Relaxed surfaces of Si2F2O3 (P321)

Miller indices refer to the conventional cell with roughly a = 5.0 Å, c = 4.8 Å. A slab's termination, or an adsorbate's site, needn't be the most stable one. Unless it was free, the lattice is the bulk crystal's, which may come from another functional.

A (0001) slab (6 F, 9 O and 6 Si atoms), relaxed in r2SCAN:
21
Lattice="5.0838 0 0 -2.5419 4.4027 0 0 0 27.4408" pbc="T T F"
F 2.542 1.468 6.864
Si 2.542 1.468 8.434
O -1.064 1.846 8.936
O 1.475 2.559 8.936
O -0.411 4.401 8.936
Si 0 2.935 9.44
F 0 2.935 11.018
F 2.542 1.468 11.647
Si 2.542 1.468 13.226
O 2.124 0 13.72
O -1.062 1.839 13.72
O 1.48 2.564 13.72
Si 0 2.935 14.215
F 0 2.935 15.793
F 2.542 1.468 16.423
Si 2.542 1.468 18.001
O 2.13 0.002 18.505
O 4.017 1.844 18.505
O 1.478 2.557 18.505
Si 0 2.935 19.007
F 0 2.935 20.577
